Relaxed structures from a DFT study of NH adsorbed on Si0.5Ge0.5(100)-(2×1), with one H on each dimer atom

They can include metastable forms and reference structures, such as a clean host or a free molecule. Learned potentials proposed many of the starting structures, and made any amorphous part.

A slab (Ge28H25NSi28), relaxed in r2SCAN+rVV10 with the first 32 atoms held:
82
Lattice="11.0667 0 0 0 11.0667 0 0 0 28" pbc="T T F"
H 3.598 0.842 5.015
H 9.121 0.841 5.006
H 4.704 1.916 5.021
H 10.257 1.954 5.036
H 0.807 3.582 5.037
H 6.372 3.599 5.017
H 1.93 4.685 5.029
H 7.483 4.721 5.046
H 9.133 6.326 5.044
H 3.584 6.371 5
H 4.724 7.489 5.036
H 10.237 7.505 5.044
H 0.831 9.102 5.049
H 6.342 9.119 5.042
H 1.928 10.234 5.017
H 7.467 10.225 5.018
Ge 2.767 0 5.959
Ge 8.3 0 5.959
Si 0 2.767 5.959
Ge 5.533 2.767 5.959
Ge 2.767 5.533 5.959
Si 8.3 5.533 5.959
Si 0 8.3 5.959
Si 5.533 8.3 5.959
Si 1.383 1.383 7.343
Ge 6.917 1.383 7.343
Si 4.15 4.15 7.343
Ge 9.683 4.15 7.343
Si 1.383 6.917 7.343
Si 6.917 6.917 7.343
Ge 4.15 9.683 7.343
Ge 9.683 9.683 7.343
Si 2.724 2.807 8.675
Si 0.05 5.512 8.703
Ge 5.535 5.533 8.72
Ge 2.753 8.278 8.742
Si 8.257 8.304 8.689
Si 5.55 11.047 8.715
Ge 11.065 0.043 8.76
Ge 8.333 2.74 8.787
Ge 4.118 1.384 9.985
Ge 9.664 6.9 9.984
Si 1.368 4.128 10.135
Si 6.936 4.164 10.06
Si 1.394 9.698 10.059
Si 9.715 1.395 10.227
Ge 4.166 6.92 10.219
Ge 6.905 9.668 10.172
Ge 5.535 2.777 11.364
Si 8.276 5.551 11.358
Ge 11.045 8.325 11.365
Si 2.766 11.058 11.356
Si 0.035 2.761 11.576
Ge 2.732 5.495 11.61
Si 5.536 8.306 11.642
Ge 8.342 11.059 11.638
Si 1.456 1.288 12.822
Ge 9.634 4.239 12.839
Si 4.081 9.778 12.837
Ge 6.826 1.437 12.931
Ge 4.224 4.078 12.945
Si 6.993 6.848 12.85
Ge 1.285 6.983 12.919
Si 9.772 9.603 12.919
Si 4.99 0.462 14.111
Ge 3.254 2.183 14.145
Ge 7.775 3.329 14.149
Si 6.064 5.082 14.108
Si 10.561 6.009 14.147
Ge 8.819 7.761 14.123
Ge 2.261 8.877 14.115
Si 0.505 10.591 14.068
H 5.342 0.047 15.501
H 5.723 5.484 15.506
H 0.169 11 15.465
H 2.829 2.524 15.582
H 8.184 2.99 15.596
H 8.386 8.137 15.552
H 2.658 8.537 15.564
N 0.009 5.415 15.68
H 10.47 4.804 16.209
H 0.547 6.007 16.297

A slab (Ge28H25NSi28), relaxed in r2SCAN+rVV10 with the first 32 atoms held:
82
Lattice="11.0667 0 0 0 11.0667 0 0 0 28" pbc="T T F"
H 3.598 0.842 5.015
H 9.121 0.841 5.006
H 4.704 1.916 5.021
H 10.257 1.954 5.036
H 0.807 3.582 5.037
H 6.372 3.599 5.017
H 1.93 4.685 5.029
H 7.483 4.721 5.046
H 9.133 6.326 5.044
H 3.584 6.371 5
H 4.724 7.489 5.036
H 10.237 7.505 5.044
H 0.831 9.102 5.049
H 6.342 9.119 5.042
H 1.928 10.234 5.017
H 7.467 10.225 5.018
Ge 2.767 0 5.959
Ge 8.3 0 5.959
Si 0 2.767 5.959
Ge 5.533 2.767 5.959
Ge 2.767 5.533 5.959
Si 8.3 5.533 5.959
Si 0 8.3 5.959
Si 5.533 8.3 5.959
Si 1.383 1.383 7.343
Ge 6.917 1.383 7.343
Si 4.15 4.15 7.343
Ge 9.683 4.15 7.343
Si 1.383 6.917 7.343
Si 6.917 6.917 7.343
Ge 4.15 9.683 7.343
Ge 9.683 9.683 7.343
Si 2.725 2.806 8.675
Si 0.053 5.51 8.703
Ge 5.55 5.527 8.721
Ge 2.739 8.284 8.743
Si 8.255 8.307 8.69
Si 5.548 11.048 8.715
Ge 0.004 0.027 8.758
Ge 8.327 2.755 8.787
Ge 4.116 1.384 9.986
Ge 9.665 6.898 9.98
Si 1.368 4.126 10.137
Si 6.953 4.182 10.095
Si 1.376 9.681 10.092
Si 9.714 1.391 10.188
Ge 4.167 6.922 10.185
Ge 6.902 9.671 10.173
Ge 5.534 2.782 11.366
Si 8.313 5.579 11.403
Ge 11.01 8.296 11.411
Si 2.76 11.058 11.36
Si 0.028 2.731 11.545
Ge 8.339 0.024 11.611
Ge 2.755 5.503 11.587
Si 5.511 8.303 11.62
Si 1.455 1.292 12.824
Ge 9.63 4.178 12.843
Si 6.955 6.862 12.846
Si 4.078 9.782 12.836
Ge 6.826 1.447 12.932
Ge 4.224 4.082 12.947
Ge 1.328 6.993 12.934
Si 9.757 9.657 12.91
Si 4.99 0.466 14.105
Si 6.065 5.078 14.117
Ge 2.269 8.895 14.139
Si 0.504 10.605 14.08
Ge 3.249 2.189 14.15
Ge 7.774 3.317 14.181
Si 0.094 5.387 14.187
Ge 8.407 8.185 14.211
H 9.34 7.222 14.979
H 7.599 8.951 15.266
H 5.344 0.049 15.493
H 5.718 5.49 15.508
H 0.161 11.014 15.472
H 2.833 2.521 15.586
H 8.186 2.974 15.616
N 0.407 4.714 15.616
H 2.669 8.55 15.581
H 1.111 5.098 16.238

A slab (Ge28H25NSi28), relaxed in r2SCAN+rVV10 with the first 32 atoms held:
82
Lattice="11.0667 0 0 0 11.0667 0 0 0 28" pbc="T T F"
H 3.598 0.842 5.015
H 9.121 0.841 5.006
H 4.704 1.916 5.021
H 10.257 1.954 5.036
H 0.807 3.582 5.037
H 6.372 3.599 5.017
H 1.93 4.685 5.029
H 7.483 4.721 5.046
H 9.133 6.326 5.044
H 3.584 6.371 5
H 4.724 7.489 5.036
H 10.237 7.505 5.044
H 0.831 9.102 5.049
H 6.342 9.119 5.042
H 1.928 10.234 5.017
H 7.467 10.225 5.018
Ge 2.767 0 5.959
Ge 8.3 0 5.959
Si 0 2.767 5.959
Ge 5.533 2.767 5.959
Ge 2.767 5.533 5.959
Si 8.3 5.533 5.959
Si 0 8.3 5.959
Si 5.533 8.3 5.959
Si 1.383 1.383 7.343
Ge 6.917 1.383 7.343
Si 4.15 4.15 7.343
Ge 9.683 4.15 7.343
Si 1.383 6.917 7.343
Si 6.917 6.917 7.343
Ge 4.15 9.683 7.343
Ge 9.683 9.683 7.343
Si 2.724 2.807 8.674
Si 0.05 5.512 8.703
Ge 5.535 5.534 8.721
Ge 2.754 8.278 8.742
Si 8.258 8.303 8.689
Si 5.55 11.046 8.714
Ge 11.065 0.043 8.761
Ge 8.333 2.741 8.786
Ge 4.117 1.383 9.984
Ge 9.664 6.9 9.985
Si 1.369 4.129 10.135
Si 6.936 4.165 10.06
Si 1.393 9.696 10.059
Si 9.715 1.398 10.227
Ge 4.164 6.92 10.22
Ge 6.905 9.667 10.171
Ge 5.535 2.775 11.361
Si 8.281 5.545 11.36
Ge 11.05 8.317 11.368
Si 2.767 11.055 11.354
Si 0.035 2.765 11.576
Ge 2.726 5.5 11.614
Si 5.536 8.306 11.642
Ge 8.339 11.062 11.635
Si 1.456 1.287 12.817
Si 6.99 6.841 12.847
Si 4.078 9.775 12.838
Ge 6.827 1.44 12.93
Ge 4.227 4.082 12.94
Ge 9.635 4.237 12.852
Ge 1.27 6.969 12.941
Si 9.777 9.611 12.91
Si 4.992 0.459 14.108
Ge 3.258 2.182 14.135
Si 6.067 5.076 14.113
Ge 8.799 7.789 14.12
Ge 2.26 8.871 14.116
Si 0.509 10.591 14.066
Ge 7.777 3.323 14.159
Si 10.503 6.034 14.175
H 5.34 0.05 15.501
H 5.719 5.485 15.506
H 0.167 11.003 15.461
H 2.827 2.525 15.573
H 8.178 2.972 15.601
H 8.371 8.16 15.551
H 2.66 8.546 15.566
N 10.723 5.521 15.806
H 0.148 4.662 16
H 10.892 6.202 16.532
